Relaxed surfaces of Cu15Sb4BTe20 (I-4)

Miller indices refer to the conventional cell with roughly a = 13.4 Å, c = 12.0 Å. A slab's termination, or an adsorbate's site, needn't be the most stable one. Unless it was free, the lattice is the bulk crystal's, which may come from another functional.

A (312) slab with H2O added as an adsorbate (3 B, 45 Cu, 2 H, 1 O, 12 Sb and 60 Te atoms), relaxed in r2SCAN with the first 80 atoms held:
123
Lattice="11.2331 0 0 1.2889 27.7472 0 0 0 22.5138" pbc="T T F"
Te 11.297 6.581 6.035
Te 5.13 16.791 6.041
Te 10.254 22.053 6.015
Te 7.253 24.681 6.031
Te 2.779 18.782 6.052
Te 3.732 27.599 6.111
Te 4.25 8.011 6.155
Te 0.861 11.062 6.166
Te 4.805 12.103 6.218
Te 9.042 13.551 6.195
Te 9.302 17.62 6.257
Te 2.972 23.118 6.3
Te 10.542 2.497 6.421
Te 7.316 5.268 6.399
Te 6.374 20.603 6.37
Te 6.556 1.138 6.484
Te 3.327 3.796 6.545
Te 8.104 9.439 6.454
Te 1.7 15.134 6.567
Te 11.012 26.079 6.613
Cu 8.954 7.123 6.918
Cu 0.91 4.364 7.013
Cu 4.922 5.699 7.03
Sb 11.154 19.582 7.007
Cu 7.94 22.44 7.05
Cu 0.109 0.22 7.125
Cu 4.132 1.482 7.103
Cu 8.162 2.985 7.096
Sb 1.692 8.572 7.116
Cu 5.73 9.892 7.068
Cu 9.717 11.246 7.108
Sb 6.471 14.142 7.135
B 3.143 16.811 7.11
Cu 6.971 18.277 7.116
Cu 3.963 20.873 7.075
Cu 11.854 23.74 7.082
Sb 4.722 25.19 7.092
Cu 8.594 26.555 7.087
Cu 2.528 12.764 7.188
Cu 10.447 15.511 7.158
Te 2.987 16.591 9.353
Te 0.78 4.573 9.542
Te 9.129 7.09 9.459
Te 8.154 2.992 9.631
Te 4.735 5.468 9.575
Te 5.57 10.013 9.617
Te 9.694 11.294 9.636
Te 7.314 18.157 9.639
Te 3.934 21.289 9.6
Te 7.821 22.235 9.604
Te 12.2 23.709 9.609
Te 8.357 26.814 9.644
Te 4.48 1.301 9.664
Te 2.369 12.613 9.733
Te 10.352 15.367 9.703
Te 12.389 27.726 9.668
Te 11.153 19.609 9.843
Te 1.621 8.516 9.977
Te 6.405 13.908 9.977
Te 4.8 25.307 10.041
Cu 11.932 17.242 10.369
Sb 1.682 2.017 10.478
Cu 5.814 3.344 10.549
Cu 9.66 4.816 10.509
Cu 2.486 6.184 10.542
Sb 6.519 7.504 10.519
Cu 10.393 9.026 10.532
Cu 11.233 13.121 10.542
Cu 3.961 14.452 10.455
Cu 8.002 15.843 10.492
Cu 8.747 20.058 10.542
B 6.261 26.995 10.542
Cu 8.813 0.73 10.581
Cu 3.233 10.401 10.589
Cu 7.343 11.582 10.556
Sb 4.704 18.727 10.574
Cu 1.571 21.423 10.577
Sb 9.56 24.235 10.595
Cu 2.298 25.661 10.631
Cu 5.61 22.93 10.66
Te 6.212 27.026 12.848
Te 0.894 17.174 12.929
Te 5.822 3.789 13.049
Te 9.681 4.957 13.045
Te 3.981 14.522 13.045
Te 8.971 0.732 13.118
Te 2.667 6.398 13.121
Te 10.165 9.096 13.111
Te 7.361 11.474 13.144
Te 11.289 13.133 13.096
Te 8 15.784 13.085
Te 8.784 20.05 13.108
Te 1.591 21.449 13.145
Te 3.194 10.267 13.152
Te 5.554 22.827 13.245
Te 2.214 25.666 13.223
Cu 3.801 27.552 13.231
Cu 3.345 3.998 13.312
Cu 3.144 23.38 13.253
Cu 7.112 24.739 13.306
Te 1.695 2.148 13.381
Cu 10.498 2.654 13.406
Cu 0.765 10.798 13.414
Cu 8.874 13.467 13.405
Cu 2.335 19.125 13.412
Cu 6.369 20.51 13.438
Cu 10.422 21.871 13.449
Cu 11.03 26.132 13.432
Cu 5.623 16.316 13.5
Te 4.76 18.633 13.534
Te 9.518 24.172 13.53
Cu 7.381 5.729 13.649
B 8.033 9.44 13.723
Cu 4.398 8.164 13.773
Cu 1.626 14.938 13.847
Sb 6.471 1.302 14.252
Sb 9.72 17.662 14.317
Sb 11.357 6.737 14.395
Sb 4.764 12.191 14.417
Te 6.757 7.95 14.649
O 1.442 14.968 16.041
H 11.851 14.501 16.22
H 1.304 15.869 16.354

A (312) slab with H2O added as an adsorbate (3 B, 45 Cu, 2 H, 1 O, 12 Sb and 60 Te atoms), relaxed in r2SCAN with the first 80 atoms held:
123
Lattice="11.2331 0 0 1.2889 27.7472 0 0 0 22.5138" pbc="T T F"
Te 6.748 7.933 5.348
Sb 11.349 6.718 5.611
Sb 4.767 12.149 5.585
Sb 9.73 17.651 5.666
Sb 6.465 1.298 5.76
Cu 4.397 8.147 6.234
B 8.024 9.418 6.282
Cu 7.379 5.715 6.35
Cu 5.666 16.34 6.492
Te 4.78 18.64 6.482
Te 9.513 24.164 6.487
Te 1.689 2.144 6.634
Cu 10.492 2.644 6.605
Cu 0.766 10.746 6.591
Cu 8.835 13.455 6.582
Cu 1.626 14.89 6.63
Cu 2.362 19.152 6.575
Cu 6.389 20.515 6.573
Cu 10.424 21.867 6.558
Cu 11.022 26.127 6.575
Cu 3.341 3.992 6.698
Cu 7.108 24.741 6.708
Te 5.558 22.822 6.771
Cu 3.151 23.39 6.751
Te 2.206 25.667 6.792
Cu 3.797 27.55 6.787
Te 8.962 0.725 6.896
Te 2.658 6.389 6.892
Te 10.152 9.066 6.9
Te 3.193 10.246 6.869
Te 7.349 11.452 6.866
Te 11.238 13.062 6.906
Te 8.029 15.785 6.933
Te 8.802 20.032 6.903
Te 1.598 21.461 6.872
Te 5.816 3.783 6.963
Te 9.674 4.944 6.969
Te 4.062 14.516 6.952
Te 0.902 17.223 7.083
Te 6.208 27.026 7.167
Cu 8.813 0.73 9.433
Cu 3.233 10.401 9.424
Sb 4.704 18.727 9.439
Cu 1.571 21.423 9.437
Cu 5.61 22.93 9.353
Sb 9.56 24.235 9.419
Cu 2.298 25.661 9.383
Sb 1.682 2.017 9.536
Cu 5.814 3.344 9.465
Cu 9.66 4.816 9.505
Cu 2.486 6.184 9.472
Sb 6.519 7.504 9.495
Cu 10.393 9.026 9.481
Cu 7.343 11.582 9.458
Cu 11.233 13.121 9.472
Cu 8.002 15.843 9.522
Cu 8.747 20.058 9.472
B 6.261 26.995 9.472
Cu 3.961 14.452 9.559
Cu 11.932 17.242 9.645
Te 1.621 8.516 10.036
Te 6.405 13.908 10.037
Te 4.8 25.307 9.972
Te 11.153 19.609 10.171
Te 4.48 1.301 10.35
Te 2.369 12.613 10.28
Te 10.352 15.367 10.311
Te 12.389 27.726 10.346
Te 8.154 2.992 10.383
Te 4.735 5.468 10.439
Te 5.57 10.013 10.396
Te 9.694 11.294 10.378
Te 7.314 18.157 10.374
Te 3.934 21.289 10.414
Te 7.821 22.235 10.41
Te 12.2 23.709 10.405
Te 8.357 26.814 10.37
Te 0.78 4.573 10.471
Te 9.129 7.09 10.555
Te 2.987 16.591 10.66
Cu 2.535 12.773 12.825
Cu 0.105 0.219 12.891
Cu 4.126 1.475 12.91
Cu 8.158 2.975 12.918
Sb 1.704 8.559 12.897
Cu 5.738 9.89 12.943
Cu 9.736 11.207 12.902
Sb 6.488 14.178 12.899
Cu 10.461 15.532 12.855
B 3.139 16.832 12.895
Cu 6.954 18.279 12.899
Cu 3.959 20.885 12.939
Cu 11.854 23.745 12.933
Sb 4.718 25.196 12.923
Cu 8.592 26.54 12.927
Cu 0.911 4.354 13.001
Cu 4.925 5.693 12.984
Sb 11.143 19.584 13.006
Cu 7.943 22.445 12.962
Cu 8.955 7.106 13.099
Te 1.706 15.146 13.449
Te 11.009 26.079 13.409
Te 6.552 1.127 13.517
Te 3.328 3.792 13.467
Te 10.539 2.496 13.603
Te 7.317 5.257 13.621
Te 8.11 9.426 13.566
Te 6.37 20.614 13.636
Te 2.971 23.126 13.719
Te 0.882 11.052 13.84
Te 4.822 12.115 13.781
Te 9.095 13.531 13.751
Te 9.288 17.625 13.76
Te 4.262 8.007 13.858
Te 3.725 27.596 13.912
Te 11.297 6.573 13.977
Te 5.098 16.837 14
Te 2.765 18.799 13.959
Te 10.254 22.058 13.996
Te 7.246 24.678 13.989
O 6.622 14.552 16.093
H 7.361 13.954 16.245
H 5.85 14.076 16.415

A (312) slab with NH3 added as an adsorbate (3 B, 45 Cu, 3 H, 1 N, 12 Sb and 60 Te atoms), relaxed in r2SCAN with the first 80 atoms held:
124
Lattice="11.2331 0 0 1.2889 27.7472 0 0 0 22.5138" pbc="T T F"
Te 11.297 6.581 6.035
Te 5.13 16.791 6.041
Te 10.254 22.053 6.015
Te 7.253 24.681 6.031
Te 2.779 18.782 6.052
Te 3.732 27.599 6.111
Te 4.25 8.011 6.155
Te 0.861 11.062 6.166
Te 4.805 12.103 6.218
Te 9.042 13.551 6.195
Te 9.302 17.62 6.257
Te 2.972 23.118 6.3
Te 10.542 2.497 6.421
Te 7.316 5.268 6.399
Te 6.374 20.603 6.37
Te 6.556 1.138 6.484
Te 3.327 3.796 6.545
Te 8.104 9.439 6.454
Te 1.7 15.134 6.567
Te 11.012 26.079 6.613
Cu 8.954 7.123 6.918
Cu 0.91 4.364 7.013
Cu 4.922 5.699 7.03
Sb 11.154 19.582 7.007
Cu 7.94 22.44 7.05
Cu 0.109 0.22 7.125
Cu 4.132 1.482 7.103
Cu 8.162 2.985 7.096
Sb 1.692 8.572 7.116
Cu 5.73 9.892 7.068
Cu 9.717 11.246 7.108
Sb 6.471 14.142 7.135
B 3.143 16.811 7.11
Cu 6.971 18.277 7.116
Cu 3.963 20.873 7.075
Cu 11.854 23.74 7.082
Sb 4.722 25.19 7.092
Cu 8.594 26.555 7.087
Cu 2.528 12.764 7.188
Cu 10.447 15.511 7.158
Te 2.987 16.591 9.353
Te 0.78 4.573 9.542
Te 9.129 7.09 9.459
Te 8.154 2.992 9.631
Te 4.735 5.468 9.575
Te 5.57 10.013 9.617
Te 9.694 11.294 9.636
Te 7.314 18.157 9.639
Te 3.934 21.289 9.6
Te 7.821 22.235 9.604
Te 12.2 23.709 9.609
Te 8.357 26.814 9.644
Te 4.48 1.301 9.664
Te 2.369 12.613 9.733
Te 10.352 15.367 9.703
Te 12.389 27.726 9.668
Te 11.153 19.609 9.843
Te 1.621 8.516 9.977
Te 6.405 13.908 9.977
Te 4.8 25.307 10.041
Cu 11.932 17.242 10.369
Sb 1.682 2.017 10.478
Cu 5.814 3.344 10.549
Cu 9.66 4.816 10.509
Cu 2.486 6.184 10.542
Sb 6.519 7.504 10.519
Cu 10.393 9.026 10.532
Cu 11.233 13.121 10.542
Cu 3.961 14.452 10.455
Cu 8.002 15.843 10.492
Cu 8.747 20.058 10.542
B 6.261 26.995 10.542
Cu 8.813 0.73 10.581
Cu 3.233 10.401 10.589
Cu 7.343 11.582 10.556
Sb 4.704 18.727 10.574
Cu 1.571 21.423 10.577
Sb 9.56 24.235 10.595
Cu 2.298 25.661 10.631
Cu 5.61 22.93 10.66
Te 6.212 27.04 12.848
Te 0.908 17.233 12.929
Te 5.835 3.806 13.045
Te 9.656 4.978 13.045
Te 8.976 0.742 13.118
Te 2.686 6.421 13.118
Te 10.188 9.041 13.073
Te 3.223 10.256 13.15
Te 7.323 11.478 13.106
Te 4.066 14.546 13.064
Te 8.052 15.801 13.085
Te 8.809 20.054 13.108
Te 1.607 21.475 13.143
Te 11.239 13.052 13.153
Te 5.569 22.84 13.245
Te 2.22 25.685 13.223
Cu 3.801 27.578 13.233
Cu 3.354 4.017 13.299
Cu 3.163 23.404 13.259
Cu 7.121 24.758 13.313
Te 1.69 2.174 13.378
Cu 10.489 2.68 13.392
Cu 0.779 10.716 13.411
Cu 8.818 13.447 13.43
Cu 1.625 14.892 13.376
Cu 2.368 19.161 13.436
Cu 6.397 20.529 13.442
Cu 11.036 26.144 13.436
Cu 5.688 16.359 13.515
Te 4.787 18.655 13.534
Cu 10.437 21.884 13.453
Te 9.525 24.183 13.531
Cu 7.357 5.807 13.63
Cu 4.467 8.167 13.774
Sb 6.475 1.32 14.246
B 8.204 9.624 14.212
Sb 9.74 17.675 14.344
Sb 11.374 6.726 14.392
Sb 4.784 12.176 14.422
Te 6.759 7.952 14.79
H 9.426 11.008 15.379
N 8.77 10.245 15.585
H 9.258 9.54 16.139
H 8.013 10.618 16.159

A (312) slab with NH3 added as an adsorbate (3 B, 45 Cu, 3 H, 1 N, 12 Sb and 60 Te atoms), relaxed in r2SCAN with the first 80 atoms held:
124
Lattice="11.2331 0 0 1.2889 27.7472 0 0 0 22.5138" pbc="T T F"
Te 11.297 6.581 6.035
Te 5.13 16.791 6.041
Te 10.254 22.053 6.015
Te 7.253 24.681 6.031
Te 2.779 18.782 6.052
Te 3.732 27.599 6.111
Te 4.25 8.011 6.155
Te 0.861 11.062 6.166
Te 4.805 12.103 6.218
Te 9.042 13.551 6.195
Te 9.302 17.62 6.257
Te 2.972 23.118 6.3
Te 10.542 2.497 6.421
Te 7.316 5.268 6.399
Te 6.374 20.603 6.37
Te 6.556 1.138 6.484
Te 3.327 3.796 6.545
Te 8.104 9.439 6.454
Te 1.7 15.134 6.567
Te 11.012 26.079 6.613
Cu 8.954 7.123 6.918
Cu 0.91 4.364 7.013
Cu 4.922 5.699 7.03
Sb 11.154 19.582 7.007
Cu 7.94 22.44 7.05
Cu 0.109 0.22 7.125
Cu 4.132 1.482 7.103
Cu 8.162 2.985 7.096
Sb 1.692 8.572 7.116
Cu 5.73 9.892 7.068
Cu 9.717 11.246 7.108
Sb 6.471 14.142 7.135
B 3.143 16.811 7.11
Cu 6.971 18.277 7.116
Cu 3.963 20.873 7.075
Cu 11.854 23.74 7.082
Sb 4.722 25.19 7.092
Cu 8.594 26.555 7.087
Cu 2.528 12.764 7.188
Cu 10.447 15.511 7.158
Te 2.987 16.591 9.353
Te 0.78 4.573 9.542
Te 9.129 7.09 9.459
Te 8.154 2.992 9.631
Te 4.735 5.468 9.575
Te 5.57 10.013 9.617
Te 9.694 11.294 9.636
Te 7.314 18.157 9.639
Te 3.934 21.289 9.6
Te 7.821 22.235 9.604
Te 12.2 23.709 9.609
Te 8.357 26.814 9.644
Te 4.48 1.301 9.664
Te 2.369 12.613 9.733
Te 10.352 15.367 9.703
Te 12.389 27.726 9.668
Te 11.153 19.609 9.843
Te 1.621 8.516 9.977
Te 6.405 13.908 9.977
Te 4.8 25.307 10.041
Cu 11.932 17.242 10.369
Sb 1.682 2.017 10.478
Cu 5.814 3.344 10.549
Cu 9.66 4.816 10.509
Cu 2.486 6.184 10.542
Sb 6.519 7.504 10.519
Cu 10.393 9.026 10.532
Cu 11.233 13.121 10.542
Cu 3.961 14.452 10.455
Cu 8.002 15.843 10.492
Cu 8.747 20.058 10.542
B 6.261 26.995 10.542
Cu 8.813 0.73 10.581
Cu 3.233 10.401 10.589
Cu 7.343 11.582 10.556
Sb 4.704 18.727 10.574
Cu 1.571 21.423 10.577
Sb 9.56 24.235 10.595
Cu 2.298 25.661 10.631
Cu 5.61 22.93 10.66
Te 6.213 27.018 12.845
Te 0.902 17.23 12.93
Te 9.746 4.819 13.043
Te 9.016 0.812 13.106
Te 5.822 3.774 13.058
Te 2.663 6.364 13.123
Te 10.158 9.062 13.107
Te 3.199 10.232 13.149
Te 7.35 11.442 13.147
Te 11.235 13.058 13.108
Te 4.058 14.515 13.063
Te 8.027 15.79 13.081
Te 8.805 20.051 13.11
Te 1.602 21.47 13.144
Te 5.562 22.831 13.246
Te 2.21 25.683 13.229
Cu 3.807 27.566 13.229
Cu 3.342 3.959 13.318
Cu 3.154 23.402 13.253
Cu 7.126 24.738 13.302
Te 1.649 2.144 13.359
Cu 0.772 10.743 13.418
Cu 8.831 13.455 13.424
Cu 1.62 14.89 13.374
Cu 2.361 19.158 13.439
Cu 6.39 20.519 13.439
Cu 10.43 21.889 13.45
Cu 11.023 26.19 13.405
Cu 5.662 16.342 13.521
Te 4.779 18.644 13.535
Te 9.538 24.2 13.528
Cu 7.465 5.669 13.621
B 8.03 9.403 13.715
Cu 4.401 8.125 13.764
Cu 10.491 2.626 14.098
Sb 6.5 1.279 14.233
Sb 9.728 17.663 14.342
Sb 11.327 6.682 14.37
Sb 4.765 12.145 14.427
Te 6.768 7.884 14.609
N 10.419 2.639 16.167
H 10.488 1.696 16.536
H 9.547 3.031 16.505
H 11.17 3.179 16.582

A (312) slab (3 B, 45 Cu, 12 Sb and 60 Te atoms), relaxed in r2SCAN with the first 80 atoms held:
120
Lattice="11.2331 0 0 1.2889 27.7472 0 0 0 22.5138" pbc="T T F"
Te 11.297 6.581 6.035
Te 5.13 16.791 6.041
Te 10.254 22.053 6.015
Te 7.253 24.681 6.031
Te 2.779 18.782 6.052
Te 3.732 27.599 6.111
Te 4.25 8.011 6.155
Te 0.861 11.062 6.166
Te 4.805 12.103 6.218
Te 9.042 13.551 6.195
Te 9.302 17.62 6.257
Te 2.972 23.118 6.3
Te 10.542 2.497 6.421
Te 7.316 5.268 6.399
Te 6.374 20.603 6.37
Te 6.556 1.138 6.484
Te 3.327 3.796 6.545
Te 8.104 9.439 6.454
Te 1.7 15.134 6.567
Te 11.012 26.079 6.613
Cu 8.954 7.123 6.918
Cu 0.91 4.364 7.013
Cu 4.922 5.699 7.03
Sb 11.154 19.582 7.007
Cu 7.94 22.44 7.05
Cu 0.109 0.22 7.125
Cu 4.132 1.482 7.103
Cu 8.162 2.985 7.096
Sb 1.692 8.572 7.116
Cu 5.73 9.892 7.068
Cu 9.717 11.246 7.108
Sb 6.471 14.142 7.135
B 3.143 16.811 7.11
Cu 6.971 18.277 7.116
Cu 3.963 20.873 7.075
Cu 11.854 23.74 7.082
Sb 4.722 25.19 7.092
Cu 8.594 26.555 7.087
Cu 2.528 12.764 7.188
Cu 10.447 15.511 7.158
Te 2.987 16.591 9.353
Te 0.78 4.573 9.542
Te 9.129 7.09 9.459
Te 8.154 2.992 9.631
Te 4.735 5.468 9.575
Te 5.57 10.013 9.617
Te 9.694 11.294 9.636
Te 7.314 18.157 9.639
Te 3.934 21.289 9.6
Te 7.821 22.235 9.604
Te 12.2 23.709 9.609
Te 8.357 26.814 9.644
Te 4.48 1.301 9.664
Te 2.369 12.613 9.733
Te 10.352 15.367 9.703
Te 12.389 27.726 9.668
Te 11.153 19.609 9.843
Te 1.621 8.516 9.977
Te 6.405 13.908 9.977
Te 4.8 25.307 10.041
Cu 11.932 17.242 10.369
Sb 1.682 2.017 10.478
Cu 5.814 3.344 10.549
Cu 9.66 4.816 10.509
Cu 2.486 6.184 10.542
Sb 6.519 7.504 10.519
Cu 10.393 9.026 10.532
Cu 11.233 13.121 10.542
Cu 3.961 14.452 10.455
Cu 8.002 15.843 10.492
Cu 8.747 20.058 10.542
B 6.261 26.995 10.542
Cu 8.813 0.73 10.581
Cu 3.233 10.401 10.589
Cu 7.343 11.582 10.556
Sb 4.704 18.727 10.574
Cu 1.571 21.423 10.577
Sb 9.56 24.235 10.595
Cu 2.298 25.661 10.631
Cu 5.61 22.93 10.66
Te 6.213 27.027 12.847
Te 0.898 17.23 12.93
Te 9.676 4.946 13.045
Te 8.966 0.726 13.118
Te 5.817 3.782 13.05
Te 2.654 6.392 13.123
Te 10.146 9.068 13.112
Te 3.184 10.251 13.147
Te 7.342 11.453 13.146
Te 11.231 13.067 13.107
Te 4.058 14.519 13.062
Te 8.026 15.791 13.08
Te 8.801 20.036 13.11
Te 1.601 21.466 13.143
Te 5.563 22.827 13.244
Te 2.211 25.672 13.223
Cu 3.803 27.553 13.233
Cu 3.341 3.996 13.317
Cu 3.157 23.394 13.255
Cu 7.116 24.743 13.307
Te 1.692 2.146 13.382
Cu 10.495 2.645 13.41
Cu 0.756 10.75 13.421
Cu 8.828 13.457 13.427
Cu 1.621 14.893 13.377
Cu 2.36 19.154 13.44
Cu 6.39 20.516 13.442
Cu 11.028 26.128 13.437
Cu 5.662 16.343 13.523
Te 4.778 18.645 13.534
Cu 10.429 21.866 13.452
Te 9.519 24.166 13.528
Cu 7.378 5.717 13.659
B 8.017 9.419 13.731
Cu 4.388 8.152 13.781
Sb 6.47 1.297 14.257
Sb 9.727 17.655 14.347
Sb 11.345 6.722 14.405
Sb 4.758 12.151 14.431
Te 6.741 7.933 14.663

A (211) slab (2 B, 30 Cu, 8 Sb and 40 Te atoms), relaxed in r2SCAN with the first 32 atoms held:
80
Lattice="11.2331 0 0 -1.8416 17.869 0 0 0 24.9424" pbc="T T F"
Te 5.57 7.317 10.437
Te 1.621 5.779 10.5
Cu 2.486 3.382 10.602
Te 9.694 8.571 10.703
Sb 6.519 4.681 10.835
Cu 10.393 6.172 11.144
Te 2.369 9.845 11.055
Cu 3.233 7.51 11.466
Te 6.405 11.069 11.545
Te 2.987 13.822 11.453
Te -0.881 12.553 11.559
Cu 7.343 8.674 11.662
Cu 0 10.187 11.946
Te 7.314 15.303 12.037
Cu 3.961 11.51 12.119
Cu 8.002 12.867 12.425
Te -0.08 16.687 12.518
Te 5.775 0.514 12.606
Cu 0.699 14.263 12.576
Te 9.662 1.441 12.792
Te 2.808 2.886 13.083
Sb 4.704 15.681 13.065
Cu 8.747 16.992 13.291
Cu 3.412 0.456 13.59
Te 10.199 5.926 13.72
Te 6.642 4.37 13.817
Te 2.998 6.816 13.919
Cu 7.452 1.919 13.964
Sb 0.169 3.211 14.153
Te 7.611 8.114 14.172
Cu 4.139 4.603 14.464
Te 0.051 9.779 14.467
Te 8.315 7.385 6.744
Te 1.204 9.082 7.274
Te 5.071 10.049 7.559
Te 9.275 11.302 7.764
Sb 0.671 6.494 7.892
Cu 9.978 8.871 8.095
Cu 6.481 8.049 8.236
Te 5.18 14.636 8.236
Te 1.814 12.91 8.418
Te 9.351 15.323 8.602
Te 2.783 16.585 8.642
Cu 2.82 10.561 8.654
Sb 6.715 11.897 8.823
Cu 9.427 6.6 8.852
Cu -0.678 13.106 9.073
Te 0.966 1.871 9.158
Te 8.221 0.386 9.259
B 3.203 14.47 9.302
Te 4.787 2.862 9.633
Cu 7.03 15.853 9.566
Sb -0.036 17.117 9.72
Te 9.1 4.29 9.825
Cu 5.824 0.549 10.043
Cu 9.947 1.855 10.308
B 8.164 5.942 14.678
Te 4.122 10.976 14.663
Cu 8.905 10.062 15.008
Te 8.066 12.395 14.981
Cu 0.684 7.314 15.052
Cu 1.716 11.478 15.09
Te 0.946 13.847 15.107
Sb 4.855 8.323 15.431
Cu 5.664 12.744 15.46
Te 8.81 16.566 15.821
Te 4.797 15.017 15.912
Cu 2.398 15.685 15.946
Te 3.495 0.149 16.134
Cu 6.362 16.916 16.198
Cu 1.066 0.451 16.42
Te 7.338 1.339 16.488
Cu 4.955 2.171 16.571
Sb 9.76 13.993 16.578
Cu 8.896 3.227 16.743
Te 8.443 5.665 16.915
Te 0.11 2.661 16.972
Te 3.904 4.368 17.003
Cu 1.463 4.822 17.062
Te -0.121 6.727 17.394

A (211) slab (2 B, 30 Cu, 8 Sb and 40 Te atoms), relaxed in r2SCAN with the first 41 atoms held:
80
Lattice="11.2331 0 0 -1.8416 17.869 0 0 0 24.9424" pbc="T T F"
Te -0.121 6.727 6.298
Cu 1.463 4.822 6.63
Te 0.11 2.661 6.721
Te 3.904 4.368 6.689
Te 8.443 5.665 6.777
Cu 8.896 3.227 6.949
Cu 4.955 2.171 7.121
Sb 9.76 13.993 7.115
Te 7.338 1.339 7.204
Cu 1.066 0.451 7.273
Cu 6.362 16.916 7.495
Te 3.495 0.149 7.558
Cu 2.398 15.685 7.746
Te 4.797 15.017 7.78
Te 8.81 16.566 7.871
Cu 5.664 12.744 8.232
Sb 4.855 8.323 8.262
Cu 0.684 7.314 8.64
Cu 1.716 11.478 8.603
Te 0.946 13.847 8.585
Cu 8.905 10.062 8.685
Te 8.066 12.395 8.711
B 8.164 5.942 9.014
Te 4.122 10.976 9.029
Cu 4.139 4.603 9.228
Te 0.051 9.779 9.225
Sb 0.169 3.211 9.54
Te 7.611 8.114 9.52
Cu 7.452 1.919 9.728
Te 2.998 6.816 9.773
Te 6.642 4.37 9.875
Te 10.199 5.926 9.973
Cu 3.412 0.456 10.103
Cu 8.747 16.992 10.402
Te 2.808 2.886 10.609
Sb 4.704 15.681 10.627
Te 9.662 1.441 10.9
Te 5.775 0.514 11.087
Cu 0.699 14.263 11.117
Te -0.08 16.687 11.175
Cu 8.002 12.867 11.268
Cu 4.032 11.472 11.582
Cu 0.045 10.225 11.712
Te 7.337 15.29 11.678
Cu 7.291 8.664 12.038
Te 3.042 13.82 12.08
Cu 3.093 7.501 12.245
Te 6.473 11.091 12.22
Te -0.843 12.557 12.156
Cu 10.259 6.081 12.524
Te 2.377 9.869 12.63
Sb 6.464 4.691 12.775
Te 9.685 8.586 12.901
Cu 2.382 3.319 13.106
Te 5.476 7.315 13.217
Te 1.525 5.775 13.313
Cu 9.895 1.859 13.386
Cu 5.805 0.558 13.645
Te 8.994 4.278 13.893
Te 4.739 2.86 14
Sb -0.066 17.111 13.975
Cu 7.026 15.859 14.134
B 3.191 14.44 14.265
Te 8.189 0.381 14.461
Te 0.896 1.842 14.571
Cu -0.666 13.106 14.636
Cu 9.306 6.653 14.748
Sb 6.724 11.894 14.939
Cu 2.827 10.575 15.031
Te 2.774 16.545 14.982
Te 9.339 15.309 15.101
Te 1.83 12.921 15.248
Cu 6.47 8.045 15.377
Te 5.142 14.625 15.394
Cu 10.009 8.874 15.531
Sb 0.525 6.564 15.875
Te 9.299 11.288 15.945
Te 5.061 10.021 16.138
Te 1.196 9.134 16.448
Te 8.295 7.423 16.898

A (211) slab with H2O added as an adsorbate (2 B, 30 Cu, 2 H, 1 O, 8 Sb and 40 Te atoms), relaxed in r2SCAN with the first 41 atoms held:
83
Lattice="11.2331 0 0 -1.8416 17.869 0 0 0 24.9424" pbc="T T F"
Te -0.121 6.727 6.298
Cu 1.463 4.822 6.63
Te 0.11 2.661 6.721
Te 3.904 4.368 6.689
Te 8.443 5.665 6.777
Cu 8.896 3.227 6.949
Cu 4.955 2.171 7.121
Sb 9.76 13.993 7.115
Te 7.338 1.339 7.204
Cu 1.066 0.451 7.273
Cu 6.362 16.916 7.495
Te 3.495 0.149 7.558
Cu 2.398 15.685 7.746
Te 4.797 15.017 7.78
Te 8.81 16.566 7.871
Cu 5.664 12.744 8.232
Sb 4.855 8.323 8.262
Cu 0.684 7.314 8.64
Cu 1.716 11.478 8.603
Te 0.946 13.847 8.585
Cu 8.905 10.062 8.685
Te 8.066 12.395 8.711
B 8.164 5.942 9.014
Te 4.122 10.976 9.029
Cu 4.139 4.603 9.228
Te 0.051 9.779 9.225
Sb 0.169 3.211 9.54
Te 7.611 8.114 9.52
Cu 7.452 1.919 9.728
Te 2.998 6.816 9.773
Te 6.642 4.37 9.875
Te 10.199 5.926 9.973
Cu 3.412 0.456 10.103
Cu 8.747 16.992 10.402
Te 2.808 2.886 10.609
Sb 4.704 15.681 10.627
Te 9.662 1.441 10.9
Te 5.775 0.514 11.087
Cu 0.699 14.263 11.117
Te -0.08 16.687 11.175
Cu 8.002 12.867 11.268
Cu 4.039 11.47 11.582
Cu 0.052 10.217 11.715
Te 7.34 15.289 11.679
Cu 7.302 8.656 12.04
Te 3.042 13.816 12.083
Cu 3.115 7.502 12.245
Te 6.48 11.083 12.222
Te -0.838 12.552 12.151
Cu 10.255 6.072 12.515
Te 2.385 9.866 12.634
Sb 6.478 4.687 12.783
Te 9.694 8.581 12.909
Cu 2.384 3.324 13.104
Te 5.491 7.305 13.241
Te 1.515 5.771 13.26
Cu 9.895 1.863 13.383
Cu 5.798 0.555 13.647
Te 9.007 4.279 13.914
Te 4.734 2.869 14.025
Sb -0.057 17.119 13.974
Cu 7.024 15.867 14.131
B 3.192 14.431 14.27
Te 8.188 0.388 14.456
Te 0.895 1.85 14.568
Cu -0.666 13.117 14.627
Cu 9.392 6.644 14.753
Sb 6.704 11.892 14.939
Cu 2.828 10.56 15.042
Te 2.79 16.537 14.998
Te 9.342 15.32 15.09
Te 1.829 12.91 15.244
Cu 6.488 8.037 15.41
Te 5.143 14.631 15.399
Cu 9.962 8.892 15.528
Sb 0.677 6.495 15.889
Te 9.277 11.308 15.93
H 3.645 5.093 15.969
H 3.892 6.595 16.074
Te 5.065 10.008 16.16
O 3.345 5.885 16.436
Te 1.172 9.103 16.423
Te 8.34 7.369 16.891
